Relaxed structures from a DFT study of acetic acid adsorbed on bare C54-TiSi2(001)

They can include metastable forms and reference structures, such as a clean host or a free molecule. Learned potentials proposed many of the starting structures, and made any amorphous part.

A slab (2 C, 4 H, 2 O, 64 Si and 32 Ti atoms), relaxed in r2SCAN+rVV10 with the first 48 atoms held:
104
Lattice="12.5473 0 0 -1.763 12.492 0 0 0 27" pbc="T T F"
Si 4.962 0.254 5
Ti 2.242 0.781 5
Si 12.07 1.307 5
Si 9.447 1.816 5
Ti 6.727 2.342 5
Si 4.008 2.869 5
Si 1.384 3.377 5
Ti 11.212 3.904 5
Si 8.493 4.43 5
Si 5.869 4.939 5
Ti 3.15 5.465 5
Si 0.43 5.992 5
Si 10.354 6.5 5
Ti 7.635 7.027 5
Si 4.915 7.553 5
Si 2.292 8.062 5
Ti -0.428 8.588 5
Si 9.4 9.115 5
Si 6.776 9.623 5
Ti 4.057 10.15 5
Si 1.337 10.676 5
Si -1.286 11.184 5
Ti 8.542 11.711 5
Si 5.822 12.238 5
Ti 0 0 7.127
Si 9.828 0.527 7.127
Si 7.204 1.035 7.127
Ti 4.485 1.562 7.127
Si 1.765 2.088 7.127
Si 11.689 2.596 7.127
Ti 8.97 3.123 7.127
Si 6.25 3.65 7.127
Si 3.627 4.158 7.127
Ti 0.907 4.684 7.127
Si 10.735 5.211 7.127
Si 8.112 5.719 7.127
Ti 5.392 6.246 7.127
Si 2.673 6.773 7.127
Si 0.049 7.281 7.127
Ti 9.877 7.808 7.127
Si 7.157 8.334 7.127
Si 4.534 8.842 7.127
Ti 1.815 9.369 7.127
Si -0.905 9.896 7.127
Si 9.019 10.404 7.127
Ti 6.299 10.931 7.127
Si 3.58 11.457 7.127
Si 0.956 11.965 7.127
Si 3.589 0.467 9.206
Ti 10.742 1.56 9.246
Ti 7.186 4.686 9.245
Ti 3.609 7.803 9.249
Ti 0.013 10.933 9.239
Si 0.938 1.009 9.326
Si 8.021 2.14 9.295
Si 5.401 2.617 9.281
Si -0.02 3.615 9.302
Si 9.919 4.11 9.297
Si 4.447 5.241 9.326
Si 1.818 5.759 9.258
Ti -0.882 6.249 9.314
Si 8.963 6.739 9.261
Si 6.339 7.227 9.292
Si 0.862 8.389 9.272
Si 10.78 8.875 9.26
Ti 8.085 9.373 9.349
Si 5.391 9.863 9.263
Si 2.758 10.359 9.285
Si 9.835 11.51 9.293
Si 7.21 11.998 9.264
Ti 4.517 12.486 9.324
Ti 2.689 3.142 9.387
Si 3.221 1.554 11.257
Si 11.266 0.363 11.444
Ti 8.462 0.833 11.398
Si 5.775 1.435 11.389
Si 10.37 2.795 11.444
Si -0.331 4.838 11.382
Ti 9.48 5.42 11.402
Ti 1.266 7.091 11.369
Si 11.127 7.724 11.373
Si 8.6 7.853 11.383
Ti 5.892 8.532 11.39
Si 3.135 9.025 11.441
Si 0.485 9.721 11.423
Ti 10.267 10.188 11.391
Si 7.545 10.881 11.394
Si 5.013 10.988 11.388
Ti 2.333 11.679 11.385
Si 7.59 3.492 11.453
Ti 4.87 3.877 11.513
Si 2.201 4.691 11.505
Si 6.696 5.876 11.457
Si 3.98 6.577 11.451
Si -0.389 12.12 11.457
Ti 0.581 2.323 11.589
O 1.615 2.694 13.219
C 2.325 3.866 13.276
O 3.822 3.563 13.379
H 3.941 2.783 13.941
H 0.921 4.975 14.431
C 1.972 4.686 14.49
H 2.592 5.582 14.544
H 2.112 4.092 15.399

A slab (2 C, 4 H, 2 O, 64 Si and 32 Ti atoms), relaxed in r2SCAN+rVV10 with the first 48 atoms held:
104
Lattice="12.5473 0 0 -1.763 12.492 0 0 0 27" pbc="T T F"
Si 4.962 0.254 5
Ti 2.242 0.781 5
Si 12.07 1.307 5
Si 9.447 1.816 5
Ti 6.727 2.342 5
Si 4.008 2.869 5
Si 1.384 3.377 5
Ti 11.212 3.904 5
Si 8.493 4.43 5
Si 5.869 4.939 5
Ti 3.15 5.465 5
Si 0.43 5.992 5
Si 10.354 6.5 5
Ti 7.635 7.027 5
Si 4.915 7.553 5
Si 2.292 8.062 5
Ti -0.428 8.588 5
Si 9.4 9.115 5
Si 6.776 9.623 5
Ti 4.057 10.15 5
Si 1.337 10.676 5
Si -1.286 11.184 5
Ti 8.542 11.711 5
Si 5.822 12.238 5
Ti 0 0 7.127
Si 9.828 0.527 7.127
Si 7.204 1.035 7.127
Ti 4.485 1.562 7.127
Si 1.765 2.088 7.127
Si 11.689 2.596 7.127
Ti 8.97 3.123 7.127
Si 6.25 3.65 7.127
Si 3.627 4.158 7.127
Ti 0.907 4.684 7.127
Si 10.735 5.211 7.127
Si 8.112 5.719 7.127
Ti 5.392 6.246 7.127
Si 2.673 6.773 7.127
Si 0.049 7.281 7.127
Ti 9.877 7.808 7.127
Si 7.157 8.334 7.127
Si 4.534 8.842 7.127
Ti 1.815 9.369 7.127
Si -0.905 9.896 7.127
Si 9.019 10.404 7.127
Ti 6.299 10.931 7.127
Si 3.58 11.457 7.127
Si 0.956 11.965 7.127
Ti 6.26 0.032 9.242
Si 8.034 2.085 9.244
Ti 2.692 3.127 9.24
Si 9.903 4.156 9.243
Ti -0.876 6.204 9.235
Si 8.941 6.75 9.248
Si 6.318 7.284 9.243
Si 9.862 11.458 9.247
Si 7.233 11.987 9.247
Si 3.53 0.593 9.289
Si 0.922 1.039 9.267
Ti 10.759 1.565 9.302
Si 5.416 2.583 9.292
Si -0.025 3.662 9.287
Ti 7.174 4.684 9.309
Si 4.465 5.221 9.276
Si 1.857 5.662 9.285
Si 0.956 8.267 9.314
Si 10.8 8.766 9.285
Ti 8.095 9.369 9.315
Si 5.377 9.979 9.282
Ti 3.615 7.835 9.371
Si 2.683 10.445 9.358
Ti 0.022 10.901 9.385
Ti 5.973 8.657 11.326
Ti 10.234 10.096 11.337
Si 11.221 0.094 11.387
Ti 8.561 0.819 11.389
Si 5.857 1.291 11.423
Si 3.154 1.956 11.441
Ti 0.392 2.336 11.406
Si 10.259 2.99 11.362
Si 7.67 3.24 11.358
Ti 5.001 3.916 11.409
Si 2.235 4.328 11.447
Si -0.476 4.929 11.413
Ti 9.355 5.413 11.384
Si 6.683 6.163 11.386
Si 4.125 6.372 11.4
Ti 1.312 6.868 11.447
Si 8.667 7.897 11.376
Si 0.068 9.144 11.385
Si 7.522 10.841 11.371
Si -0.55 12.378 11.382
Si 11.153 7.259 11.529
Si 3.553 9.497 11.45
Si 5.002 11.414 11.51
Ti 2.273 11.888 11.46
O 1.204 8.671 12.702
C 2.372 9.406 13.024
O 1.95 10.794 13.272
H 1.166 10.801 13.843
H 3.272 7.818 14.138
C 2.966 8.854 14.293
H 3.842 9.438 14.578
H 2.231 8.886 15.105

A slab (64 Si and 32 Ti atoms), relaxed in r2SCAN+rVV10 with the first 48 atoms held:
96
Lattice="12.5473 0 0 -1.763 12.492 0 0 0 23" pbc="T T F"
Si 4.962 0.254 5
Ti 2.242 0.781 5
Si 12.07 1.307 5
Si 9.447 1.816 5
Ti 6.727 2.342 5
Si 4.008 2.869 5
Si 1.384 3.377 5
Ti 11.212 3.904 5
Si 8.493 4.43 5
Si 5.869 4.939 5
Ti 3.15 5.465 5
Si 0.43 5.992 5
Si 10.354 6.5 5
Ti 7.635 7.027 5
Si 4.915 7.553 5
Si 2.292 8.062 5
Ti -0.428 8.588 5
Si 9.4 9.115 5
Si 6.776 9.623 5
Ti 4.057 10.15 5
Si 1.337 10.676 5
Si -1.286 11.184 5
Ti 8.542 11.711 5
Si 5.822 12.238 5
Ti 0 0 7.127
Si 9.828 0.527 7.127
Si 7.204 1.035 7.127
Ti 4.485 1.562 7.127
Si 1.765 2.088 7.127
Si 11.689 2.596 7.127
Ti 8.97 3.123 7.127
Si 6.25 3.65 7.127
Si 3.627 4.158 7.127
Ti 0.907 4.684 7.127
Si 10.735 5.211 7.127
Si 8.112 5.719 7.127
Ti 5.392 6.246 7.127
Si 2.673 6.773 7.127
Si 0.049 7.281 7.127
Ti 9.877 7.808 7.127
Si 7.157 8.334 7.127
Si 4.534 8.842 7.127
Ti 1.815 9.369 7.127
Si -0.905 9.896 7.127
Si 9.019 10.404 7.127
Ti 6.299 10.931 7.127
Si 3.58 11.457 7.127
Si 0.956 11.965 7.127
Ti 6.274 -0.001 9.248
Ti 2.697 3.122 9.247
Ti -0.882 6.247 9.247
Ti 8.088 9.369 9.247
Si 3.539 0.578 9.292
Si 0.907 1.069 9.262
Si 8.064 2.052 9.262
Si 5.431 2.543 9.293
Si -0.037 3.702 9.291
Si 9.879 4.194 9.263
Si 4.485 5.175 9.263
Si 1.851 5.666 9.29
Si 8.93 6.824 9.292
Si 6.298 7.317 9.261
Si 0.905 8.302 9.262
Si 10.82 8.789 9.292
Si 5.355 9.949 9.291
Si 2.723 10.438 9.263
Ti 0.025 10.93 9.347
Si 9.876 11.422 9.262
Si 7.245 11.911 9.292
Ti 10.759 1.561 9.35
Ti 7.181 4.684 9.35
Ti 3.602 7.807 9.35
Si 11.292 0.038 11.394
Ti 8.605 0.731 11.392
Ti 0.365 2.388 11.39
Si 10.226 3.084 11.395
Si 7.712 3.158 11.393
Ti 5.024 3.853 11.392
Ti 9.336 5.513 11.392
Si 6.649 6.209 11.394
Si 4.135 6.284 11.395
Ti 1.447 6.978 11.389
Ti 5.757 8.636 11.39
Si 3.07 9.33 11.394
Si 0.554 9.409 11.395
Ti 10.416 10.1 11.391
Ti 2.182 11.76 11.392
Si -0.503 12.45 11.393
Si 5.859 1.176 11.472
Si 3.109 1.945 11.472
Si 2.278 4.304 11.468
Si -0.467 5.064 11.467
Si 11.25 7.422 11.471
Si 8.502 8.19 11.471
Si 7.673 10.549 11.469
Si 4.927 11.31 11.47

A slab (2 C, 4 H, 2 O, 64 Si and 32 Ti atoms), relaxed in rev-vdW-DF2 with the first 48 atoms held:
104
Lattice="12.6175 0 0 -1.7729 12.5619 0 0 0 27.1512" pbc="T T F"
Si 4.99 0.255 5.028
Ti 2.255 0.785 5.028
Si 12.138 1.314 5.028
Si 9.5 1.826 5.028
Ti 6.765 2.355 5.028
Si 4.03 2.885 5.028
Si 1.392 3.396 5.028
Ti 11.275 3.926 5.028
Si 8.541 4.455 5.028
Si 5.902 4.967 5.028
Ti 3.168 5.496 5.028
Si 0.432 6.026 5.028
Si 10.412 6.536 5.028
Ti 7.678 7.066 5.028
Si 4.942 7.595 5.028
Si 2.305 8.107 5.028
Ti -0.43 8.636 5.028
Si 9.453 9.166 5.028
Si 6.814 9.677 5.028
Ti 4.08 10.207 5.028
Si 1.344 10.736 5.028
Si -1.293 11.247 5.028
Ti 8.59 11.777 5.028
Si 5.855 12.306 5.028
Ti 0 0 7.167
Si 9.883 0.53 7.167
Si 7.244 1.041 7.167
Ti 4.51 1.571 7.167
Si 1.775 2.1 7.167
Si 11.755 2.611 7.167
Ti 9.02 3.141 7.167
Si 6.285 3.67 7.167
Si 3.647 4.181 7.167
Ti 0.912 4.71 7.167
Si 10.795 5.24 7.167
Si 8.157 5.751 7.167
Ti 5.422 6.281 7.167
Si 2.688 6.811 7.167
Si 0.049 7.322 7.167
Ti 9.932 7.852 7.167
Si 7.197 8.381 7.167
Si 4.559 8.892 7.167
Ti 1.825 9.421 7.167
Si -0.91 9.951 7.167
Si 9.069 10.462 7.167
Ti 6.334 10.992 7.167
Si 3.6 11.521 7.167
Si 0.961 12.032 7.167
Ti 6.319 0.006 9.294
Si 0.921 1.052 9.292
Si 8.118 2.073 9.313
Si 5.458 2.562 9.341
Ti 2.716 3.141 9.29
Si -0.028 3.705 9.335
Si 9.931 4.205 9.314
Si 4.521 5.209 9.312
Si 1.857 5.704 9.325
Ti 11.729 6.279 9.302
Si 8.987 6.852 9.336
Si 6.326 7.347 9.313
Si 0.9 8.367 9.306
Ti 8.124 9.419 9.301
Si 5.385 10.004 9.339
Si 2.749 10.489 9.339
Si 9.919 11.501 9.332
Si 7.285 11.988 9.339
Si 3.569 0.564 9.356
Ti 10.83 1.566 9.382
Ti 7.224 4.711 9.383
Ti 3.613 7.858 9.387
Si 10.869 8.865 9.36
Ti 0.026 10.982 9.436
Ti 8.641 0.751 11.448
Ti 0.41 2.358 11.427
Si 10.309 3.06 11.449
Si 7.74 3.214 11.448
Ti 5.024 3.878 11.443
Ti 9.433 5.54 11.443
Si 6.708 6.214 11.45
Si 4.145 6.351 11.446
Ti 1.443 7.031 11.416
Ti 5.794 8.673 11.44
Si 11.412 0.134 11.462
Si 5.889 1.21 11.525
Si 3.105 1.92 11.49
Si 2.236 4.364 11.503
Si -0.395 5.036 11.503
Si 11.344 7.537 11.491
Si 8.581 8.168 11.503
Si 3.039 9.309 11.473
Ti 10.366 10.177 11.528
Si 7.661 10.658 11.495
Si 4.968 11.344 11.512
Ti 2.251 11.836 11.522
Si -0.375 12.484 11.505
Si 0.506 9.492 11.564
O 0.506 11.803 13.001
C 0.166 10.445 13.277
O -1.303 10.371 13.47
H 11.033 11.055 14.115
H 1.937 10.039 14.423
C 0.846 9.985 14.542
H 0.569 8.943 14.759
H 0.556 10.623 15.394

A slab (2 C, 4 H, 2 O, 64 Si and 32 Ti atoms), relaxed in vdW-DF2 with the first 48 atoms held:
104
Lattice="12.8861 0 0 -1.8106 12.8293 0 0 0 27.729" pbc="T T F"
Si 5.096 0.261 5.135
Ti 2.303 0.802 5.135
Si 12.396 1.342 5.135
Si 9.702 1.865 5.135
Ti 6.909 2.405 5.135
Si 4.116 2.946 5.135
Si 1.421 3.468 5.135
Ti 11.515 4.009 5.135
Si 8.722 4.55 5.135
Si 6.028 5.072 5.135
Ti 3.235 5.613 5.135
Si 0.442 6.154 5.135
Si 10.634 6.676 5.135
Ti 7.841 7.217 5.135
Si 5.048 7.757 5.135
Si 2.354 8.28 5.135
Ti -0.44 8.82 5.135
Si 9.654 9.361 5.135
Si 6.959 9.883 5.135
Ti 4.166 10.424 5.135
Si 1.373 10.964 5.135
Si -1.321 11.486 5.135
Ti 8.773 12.027 5.135
Si 5.979 12.568 5.135
Ti 0 0 7.319
Si 10.093 0.541 7.319
Si 7.399 1.063 7.319
Ti 4.606 1.604 7.319
Si 1.813 2.144 7.319
Si 12.005 2.666 7.319
Ti 9.212 3.207 7.319
Si 6.419 3.749 7.319
Si 3.725 4.27 7.319
Ti 0.931 4.811 7.319
Si 11.025 5.352 7.319
Si 8.331 5.873 7.319
Ti 5.538 6.415 7.319
Si 2.745 6.956 7.319
Si 0.05 7.478 7.319
Ti 10.144 8.019 7.319
Si 7.35 8.559 7.319
Si 4.656 9.081 7.319
Ti 1.864 9.622 7.319
Si -0.929 10.163 7.319
Si 9.262 10.685 7.319
Ti 6.469 11.226 7.319
Si 3.677 11.766 7.319
Si 0.982 12.288 7.319
Si 0.968 1.035 9.443
Si 5.447 2.737 9.438
Si 6.391 7.539 9.433
Si 8.386 2.09 9.468
Ti 2.754 3.203 9.466
Si -0.029 3.79 9.484
Ti 7.35 4.84 9.534
Si 4.563 5.388 9.508
Si 1.936 5.807 9.514
Ti -0.872 6.39 9.548
Si 9.333 6.911 9.462
Si 0.896 8.52 9.5
Si 11.107 9.063 9.547
Si 5.499 10.268 9.47
Si 10.136 11.737 9.514
Si 7.446 12.212 9.501
Ti 6.427 0.066 9.571
Si 3.655 0.616 9.607
Ti 11.067 1.576 9.592
Si 10.11 4.238 9.553
Ti 3.722 8.025 9.577
Ti 8.315 9.59 9.564
Si 2.818 10.687 9.551
Ti 0.045 11.204 9.634
Si 7 2.674 11.375
Ti 0.321 2.324 11.541
Si 7.61 6.858 11.451
Ti 8.852 0.773 11.642
Ti 4.784 3.946 11.624
Ti 9.903 5.729 11.628
Ti 1.571 7.16 11.598
Ti 5.967 8.916 11.588
Si 11.745 0.05 11.697
Si 10.324 3.121 11.748
Si 5.019 6.501 11.744
Si 3.175 9.494 11.715
Ti 10.588 10.378 11.675
Si 7.769 11.075 11.724
Si 5.215 11.405 11.674
Ti 2.325 12.085 11.719
Si -0.377 12.748 11.729
Si 2.981 1.999 11.822
Si -0.345 4.824 11.756
Si 0.753 9.698 11.82
Si 2.133 4.321 11.87
Si -0.898 7.085 12.215
Si 8.525 8.93 12.442
Si 6.273 0.643 12.54
O 0.487 12.05 13.237
C 0.248 10.652 13.507
O -1.248 10.435 13.621
H 11.278 10.93 14.384
C 0.889 10.265 14.829
H 1.966 10.434 14.788
H 0.706 9.21 15.041
H 0.481 10.872 15.646

A slab (2 C, 4 H, 2 O, 64 Si and 32 Ti atoms), relaxed in optB88-vdW with the first 48 atoms held:
104
Lattice="12.6778 0 0 -1.7814 12.6219 0 0 0 27.2808" pbc="T T F"
Si 5.014 0.257 5.052
Ti 2.265 0.789 5.052
Si 12.195 1.321 5.052
Si 9.545 1.835 5.052
Ti 6.797 2.366 5.052
Si 4.05 2.899 5.052
Si 1.398 3.412 5.052
Ti 11.329 3.945 5.052
Si 8.581 4.476 5.052
Si 5.93 4.99 5.052
Ti 3.183 5.522 5.052
Si 0.434 6.054 5.052
Si 10.462 6.568 5.052
Ti 7.714 7.1 5.052
Si 4.966 7.632 5.052
Si 2.316 8.146 5.052
Ti -0.433 8.677 5.052
Si 9.498 9.21 5.052
Si 6.847 9.723 5.052
Ti 4.099 10.256 5.052
Si 1.351 10.787 5.052
Si -1.299 11.3 5.052
Ti 8.631 11.833 5.052
Si 5.883 12.365 5.052
Ti 0 0 7.201
Si 9.93 0.532 7.201
Si 7.279 1.046 7.201
Ti 4.532 1.578 7.201
Si 1.783 2.11 7.201
Si 11.811 2.623 7.201
Ti 9.063 3.156 7.201
Si 6.315 3.688 7.201
Si 3.665 4.201 7.201
Ti 0.916 4.733 7.201
Si 10.847 5.265 7.201
Si 8.196 5.779 7.201
Ti 5.448 6.311 7.201
Si 2.701 6.843 7.201
Si 0.049 7.357 7.201
Ti 9.98 7.889 7.201
Si 7.231 8.421 7.201
Si 4.581 8.934 7.201
Ti 1.834 9.466 7.201
Si -0.914 9.999 7.201
Si 9.113 10.512 7.201
Ti 6.364 11.045 7.201
Si 3.617 11.576 7.201
Si 0.966 12.089 7.201
Ti 6.351 0.004 9.328
Si 0.926 1.056 9.327
Ti 2.729 3.156 9.325
Ti 11.784 6.31 9.336
Si 0.903 8.409 9.343
Ti 8.163 9.463 9.331
Si 3.584 0.573 9.402
Ti 10.884 1.574 9.437
Si 8.166 2.079 9.352
Si 5.484 2.565 9.38
Si -0.03 3.733 9.378
Si 9.974 4.23 9.354
Ti 7.259 4.733 9.435
Si 4.548 5.228 9.353
Si 1.868 5.724 9.366
Si 9.029 6.897 9.378
Si 6.348 7.383 9.351
Ti 3.628 7.894 9.442
Si 10.925 8.901 9.408
Si 5.407 10.063 9.378
Si 2.759 10.545 9.379
Si 9.968 11.551 9.374
Si 7.325 12.03 9.383
Ti 0.026 11.034 9.48
Ti 1.471 7.069 11.447
Si 11.496 0.114 11.511
Ti 8.709 0.746 11.476
Ti 0.396 2.368 11.459
Si 10.336 3.109 11.503
Si 7.775 3.192 11.499
Ti 5.056 3.878 11.474
Ti 9.47 5.583 11.476
Si 4.184 6.344 11.501
Si 6.739 6.275 11.5
Ti 5.793 8.716 11.467
Si 3.036 9.384 11.52
Si 5.957 1.172 11.605
Si 3.1 1.956 11.552
Si 2.239 4.366 11.564
Si -0.39 5.086 11.564
Si 11.418 7.547 11.553
Si 8.584 8.248 11.578
Si 0.514 9.527 11.621
Ti 10.41 10.216 11.572
Si 7.694 10.657 11.568
Si 5 11.422 11.576
Ti 2.264 11.905 11.562
Si -0.375 12.553 11.555
O 0.501 11.858 13.041
C 0.17 10.495 13.324
O -1.305 10.414 13.515
H 11.087 11.092 14.16
H 1.937 10.102 14.477
C 0.848 10.053 14.597
H 0.569 9.018 14.829
H 0.562 10.703 15.437

The free adsorbate (2 C, 4 H and 2 O atoms), relaxed in optB88-vdW:
8
pbc="F F F"
C -0.963 0.01 0.085
C 0.491 0.227 -0.228
O 0.948 1.077 -0.957
O 1.28 -0.679 0.425
H -1.26 -1.001 -0.214
H -1.566 0.749 -0.443
H -1.129 0.09 1.164
H 2.199 -0.473 0.169

A slab (64 Si and 32 Ti atoms), relaxed in vdW-DF2 with the first 48 atoms held:
96
Lattice="12.8861 0 0 -1.8106 12.8293 0 0 0 27.729" pbc="T T F"
Si 5.096 0.261 5.135
Ti 2.303 0.802 5.135
Si 12.396 1.342 5.135
Si 9.702 1.865 5.135
Ti 6.909 2.405 5.135
Si 4.116 2.946 5.135
Si 1.421 3.468 5.135
Ti 11.515 4.009 5.135
Si 8.722 4.55 5.135
Si 6.028 5.072 5.135
Ti 3.235 5.613 5.135
Si 0.442 6.154 5.135
Si 10.634 6.676 5.135
Ti 7.841 7.217 5.135
Si 5.048 7.757 5.135
Si 2.354 8.28 5.135
Ti -0.44 8.82 5.135
Si 9.654 9.361 5.135
Si 6.959 9.883 5.135
Ti 4.166 10.424 5.135
Si 1.373 10.964 5.135
Si -1.321 11.486 5.135
Ti 8.773 12.027 5.135
Si 5.979 12.568 5.135
Ti 0 0 7.319
Si 10.093 0.541 7.319
Si 7.399 1.063 7.319
Ti 4.606 1.604 7.319
Si 1.813 2.144 7.319
Si 12.005 2.666 7.319
Ti 9.212 3.207 7.319
Si 6.419 3.749 7.319
Si 3.725 4.27 7.319
Ti 0.931 4.811 7.319
Si 11.025 5.352 7.319
Si 8.331 5.873 7.319
Ti 5.538 6.415 7.319
Si 2.745 6.956 7.319
Si 0.05 7.478 7.319
Ti 10.144 8.019 7.319
Si 7.35 8.559 7.319
Si 4.656 9.081 7.319
Ti 1.864 9.622 7.319
Si -0.929 10.163 7.319
Si 9.262 10.685 7.319
Ti 6.469 11.226 7.319
Si 3.677 11.766 7.319
Si 0.982 12.288 7.319
Si 0.86 1.11 9.435
Si 6.395 7.527 9.435
Si 3.764 0.509 9.502
Si 8.393 2.094 9.462
Si 5.42 2.701 9.477
Si -0.064 3.843 9.473
Si 10.115 4.224 9.546
Ti 7.356 4.824 9.521
Si 4.575 5.393 9.526
Si 1.947 5.806 9.518
Si 9.301 6.923 9.501
Si 1.045 8.507 9.461
Si 10.956 9.114 9.477
Si 5.472 10.259 9.473
Si 2.768 10.638 9.546
Ti 0.009 11.237 9.521
Si 10.115 11.807 9.526
Si 7.486 12.221 9.519
Ti 6.438 0.042 9.583
Ti 11.074 1.595 9.588
Ti 2.756 3.183 9.575
Ti -0.911 6.455 9.584
Ti 3.725 8.009 9.586
Ti 8.292 9.598 9.575
Si 7.053 2.71 11.375
Si -0.295 9.124 11.373
Si 2.027 0.4 11.468
Si 7.559 6.816 11.468
Ti 8.803 0.746 11.625
Ti 0.381 2.472 11.562
Ti 4.838 3.943 11.633
Ti 9.837 5.645 11.633
Ti 1.452 7.157 11.626
Ti 5.917 8.891 11.563
Ti 10.374 10.355 11.633
Ti 2.492 12.056 11.634
Si 12.239 0.1 11.745
Si 10.268 3.037 11.722
Si -0.339 4.941 11.697
Si 4.885 6.519 11.744
Si 2.911 9.447 11.72
Si 5.207 11.364 11.698
Si 2.138 4.657 11.771
Si 7.679 11.075 11.772
Si 6.311 0.651 12.526
Si 2.853 2.515 12.513
Si 11.847 7.062 12.524
Si 8.387 8.93 12.514
